Relaxed crystal structures

Li2CrW2O8 (P-1), relaxed in r2SCAN+U:
{"group": "P-1", "cell": {"a": 5.072, "b": 5.669, "c": 9.869, "alpha": 106.44, "beta": 89.58, "gamma": 90.94}, "sites": [["Li", "2i", 0.2271, 0.3707, 0.4425], ["Li", "2i", 0.2741, 0.9524, 0.5615], ["Cr", "2i", 0.2486, 0.1431, 0.9991], ["W", "2i", 0.2572, 0.7839, 0.2362], ["W", "2i", 0.2485, 0.5519, 0.7567], ["O", "2i", 0.0855, 0.2381, 0.6598], ["O", "2i", 0.0725, 0.4398, 0.1314], ["O", "2i", 0.0827, 0.9361, 0.1085], ["O", "2i", 0.1371, 0.6848, 0.6242], ["O", "2i", 0.354, 0.0406, 0.3805], ["O", "2i", 0.4117, 0.8247, 0.8873], ["O", "2i", 0.424, 0.3204, 0.8739], ["O", "2i", 0.4358, 0.5588, 0.3415]]}

Mg2CrNb2O8 (P21/c), relaxed in r2SCAN+U:
{"group": "P2_1/c", "cell": {"a": 12.058, "b": 5.165, "c": 5.575, "beta": 123.09}, "sites": [["Cr", "2a", 0, 0, 0], ["Nb", "4e", 0.2364, -0.0058, 0.9181], ["Mg", "4e", 0.4036, 0.5035, 0.0751], ["O", "4e", 0.0738, 0.3497, 0.2828], ["O", "4e", 0.1897, 0.8288, 0.2205], ["O", "4e", 0.3125, 0.3066, 0.2513], ["O", "4e", 0.4144, 0.8562, 0.2382]]}

Mg2CrNb2O8 (P-1), relaxed in r2SCAN+U:
{"group": "P-1", "cell": {"a": 5.127, "b": 5.995, "c": 9.919, "alpha": 105.64, "beta": 90.24, "gamma": 90.98}, "sites": [["Mg", "2i", 0.2461, 0.3698, 0.4588], ["Mg", "2i", 0.2521, 0.912, 0.5426], ["Cr", "2i", 0.2503, 0.1488, 0.999], ["Nb", "2i", 0.2417, 0.7934, 0.2343], ["Nb", "2i", 0.2609, 0.5383, 0.7653], ["O", "2i", 0.0457, 0.2025, 0.6226], ["O", "2i", 0.0701, 0.4833, 0.1455], ["O", "2i", 0.0843, 0.9468, 0.1175], ["O", "2i", 0.1192, 0.6584, 0.6179], ["O", "2i", 0.3824, 0.0514, 0.3825], ["O", "2i", 0.428, 0.7882, 0.881], ["O", "2i", 0.4234, 0.2974, 0.8548], ["O", "2i", 0.4524, 0.5901, 0.3752]]}

Mg2CrTi2O8 (P21/c), relaxed in r2SCAN+U:
{"group": "P2_1/c", "cell": {"a": 11.769, "b": 4.939, "c": 5.356, "beta": 122.48}, "sites": [["Cr", "2a", 0, 0, 0], ["Ti", "4e", 0.2388, -0.0102, 0.9379], ["Mg", "4e", 0.3993, 0.4886, 0.0755], ["O", "4e", 0.0593, 0.3194, 0.2793], ["O", "4e", 0.1783, 0.8315, 0.2114], ["O", "4e", 0.3027, 0.3067, 0.2487], ["O", "4e", 0.4108, 0.8573, 0.2289]]}

Mn2CrTi2O8 (P1), relaxed in r2SCAN+U:
{"group": "P1", "cell": {"a": 4.914, "b": 5.399, "c": 10.319, "alpha": 94.98, "beta": 90.45, "gamma": 90.11}, "sites": [["Mn", "1a", 0, 0, 0], ["Mn", "1a", 0.0111, 0.6665, 0.2277], ["Mn", "1a", 0.4889, 0.1427, 0.2058], ["Mn", "1a", 0.5239, 0.5245, 0.0217], ["Cr", "1a", 0.0065, 0.1102, 0.375], ["Cr", "1a", 0.5005, 0.6031, 0.3764], ["Ti", "1a", 0.0113, 0.8265, 0.5999], ["Ti", "1a", 0.0174, 0.531, 0.8385], ["Ti", "1a", 0.5007, 0.0412, 0.836], ["Ti", "1a", 0.5042, 0.3268, 0.5991], ["O", "1a", 0.1439, 0.6708, 0.0184], ["O", "1a", 0.1863, 0.8591, 0.7856], ["O", "1a", 0.1872, 0.1217, 0.5491], ["O", "1a", 0.194, 0.392, 0.3011], ["O", "1a", 0.3011, 0.8748, 0.3053], ["O", "1a", 0.3221, 0.6199, 0.5493], ["O", "1a", 0.3343, 0.3627, 0.7864], ["O", "1a", 0.3448, 0.1546, 0.0153], ["O", "1a", 0.6708, 0.5095, 0.2046], ["O", "1a", 0.6774, 0.3015, 0.4401], ["O", "1a", 0.6834, 0.0466, 0.6782], ["O", "1a", 0.7065, 0.7969, 0.9161], ["O", "1a", 0.8228, 0.2784, 0.9195], ["O", "1a", 0.8305, 0.5458, 0.6806], ["O", "1a", 0.8315, 0.8043, 0.4399], ["O", "1a", 0.8656, 0.993, 0.1963]]}

Fe2CrTi2O8 (Pc), relaxed in r2SCAN+U:
{"group": "Pc", "cell": {"a": 11.883, "b": 4.923, "c": 5.385, "beta": 121.48}, "sites": [["Ti", "2a", 0, 0.7453, 0], ["Ti", "2a", 0.2386, 0.7479, 0.9404], ["Cr", "2a", 0.7737, 0.7483, 0.06], ["Fe", "2a", 0.4106, 0.2421, 0.084], ["Fe", "2a", 0.607, 0.2616, 0.9407], ["O", "2a", 0.0761, 0.0756, 0.2886], ["O", "2a", 0.9485, 0.4305, 0.7447], ["O", "2a", 0.1889, 0.5747, 0.2197], ["O", "2a", 0.8352, 0.9166, 0.8104], ["O", "2a", 0.3144, 0.0514, 0.2699], ["O", "2a", 0.6973, 0.4499, 0.7615], ["O", "2a", 0.4281, 0.608, 0.2342], ["O", "2a", 0.5994, 0.9112, 0.7803]]}

Al2CrTi2O8 (Pc), relaxed in r2SCAN+U:
{"group": "Pc", "cell": {"a": 11.521, "b": 4.898, "c": 5.294, "beta": 123.69}, "sites": [["Ti", "2a", 0, 0.7461, 0], ["Ti", "2a", 0.238, 0.7601, 0.9206], ["Cr", "2a", 0.7623, 0.7466, 0.0591], ["Al", "2a", 0.4001, 0.2574, 0.0563], ["Al", "2a", 0.6129, 0.2485, 0.949], ["O", "2a", 0.0551, 0.0713, 0.2647], ["O", "2a", 0.9454, 0.4222, 0.7568], ["O", "2a", 0.2038, 0.6185, 0.2398], ["O", "2a", 0.8021, 0.891, 0.7602], ["O", "2a", 0.3327, 0.067, 0.2506], ["O", "2a", 0.6812, 0.4443, 0.7575], ["O", "2a", 0.4368, 0.5899, 0.2638], ["O", "2a", 0.5747, 0.9109, 0.747]]}

Fe2CrTi2O8 (Pc), relaxed in r2SCAN+U:
{"group": "Pc", "cell": {"a": 11.788, "b": 5.008, "c": 5.452, "beta": 124.54}, "sites": [["Ti", "2a", 0, 0.7457, 0], ["Fe", "2a", 0.2201, 0.7665, 0.8965], ["Cr", "2a", 0.7672, 0.7459, 0.0625], ["Ti", "2a", 0.3823, 0.2542, 0.0434], ["Fe", "2a", 0.6148, 0.2498, 0.9424], ["O", "2a", 0.0498, 0.0546, 0.2839], ["O", "2a", 0.9447, 0.4309, 0.7585], ["O", "2a", 0.1969, 0.6206, 0.2484], ["O", "2a", 0.8085, 0.9038, 0.7805], ["O", "2a", 0.3338, 0.0597, 0.2544], ["O", "2a", 0.692, 0.4458, 0.7611], ["O", "2a", 0.4314, 0.5835, 0.251], ["O", "2a", 0.5754, 0.8954, 0.7571]]}

CrTi2V2O8 (P1), relaxed in r2SCAN+U:
{"group": "P1", "cell": {"a": 4.956, "b": 5.452, "c": 9.839, "alpha": 95.65, "beta": 90.13, "gamma": 90.51}, "sites": [["Cr", "1a", 0, 0, 0], ["Cr", "1a", 0.4898, 0.4985, 0.9979], ["Ti", "1a", 0.0007, 0.126, 0.3771], ["Ti", "1a", 0.4922, 0.8007, 0.7657], ["Ti", "1a", 0.4963, 0.6305, 0.3735], ["Ti", "1a", 0.9984, 0.2902, 0.7673], ["V", "1a", 0.4909, 0.0828, 0.5289], ["V", "1a", 0.494, 0.9458, 0.1418], ["V", "1a", 0.9886, 0.5848, 0.5382], ["V", "1a", 0.998, 0.4419, 0.1454], ["O", "1a", 0.1314, 0.2462, 0.5738], ["O", "1a", 0.1558, 0.4716, 0.3446], ["O", "1a", 0.1718, 0.9881, 0.8224], ["O", "1a", 0.1938, 0.726, 0.0723], ["O", "1a", 0.3087, 0.2192, 0.0741], ["O", "1a", 0.3156, 0.4873, 0.8217], ["O", "1a", 0.3329, 0.9698, 0.3354], ["O", "1a", 0.3434, 0.7423, 0.5707], ["O", "1a", 0.6345, 0.6101, 0.1931], ["O", "1a", 0.6536, 0.8211, 0.9506], ["O", "1a", 0.6759, 0.0775, 0.7103], ["O", "1a", 0.6887, 0.3693, 0.4423], ["O", "1a", 0.8063, 0.863, 0.4459], ["O", "1a", 0.8113, 0.5794, 0.7057], ["O", "1a", 0.8381, 0.3213, 0.9523], ["O", "1a", 0.8482, 0.0965, 0.1943]]}

CrTi2V2O8 (P1), relaxed in r2SCAN+U:
{"group": "P1", "cell": {"a": 5.042, "b": 5.575, "c": 11.048, "alpha": 79.55, "beta": 76.98, "gamma": 63.13}, "sites": [["Cr", "1a", 0, 0, 0], ["Cr", "1a", 0.2409, 0.8283, 0.6884], ["Ti", "1a", 0.0299, 0.4548, 0.5064], ["Ti", "1a", 0.2304, 0.3689, 0.1795], ["Ti", "1a", 0.4665, 0.1913, 0.8638], ["Ti", "1a", 0.77, 0.6335, 0.8237], ["V", "1a", 0.4803, 0.6681, 0.3809], ["V", "1a", 0.5168, 0.8312, 0.1259], ["V", "1a", 0.7195, 0.9946, 0.5642], ["V", "1a", 0.773, 0.1544, 0.3082], ["O", "1a", 0.1736, 0.7267, 0.5368], ["O", "1a", 0.1941, 0.5114, 0.7845], ["O", "1a", 0.2216, 0.1846, 0.0414], ["O", "1a", 0.2232, 0.9858, 0.2748], ["O", "1a", 0.2568, 0.6659, 0.093], ["O", "1a", 0.2636, 0.16, 0.5953], ["O", "1a", 0.3034, 0.4104, 0.3446], ["O", "1a", 0.3238, 0.9045, 0.8445], ["O", "1a", 0.6792, 0.0976, 0.151], ["O", "1a", 0.6963, 0.637, 0.6544], ["O", "1a", 0.7283, 0.8346, 0.4162], ["O", "1a", 0.7461, 0.3297, 0.9029], ["O", "1a", 0.7629, 0.8264, 0.9593], ["O", "1a", 0.7759, 0.3114, 0.4673], ["O", "1a", 0.7952, 0.5132, 0.2225], ["O", "1a", 0.7984, 0.0037, 0.7266]]}
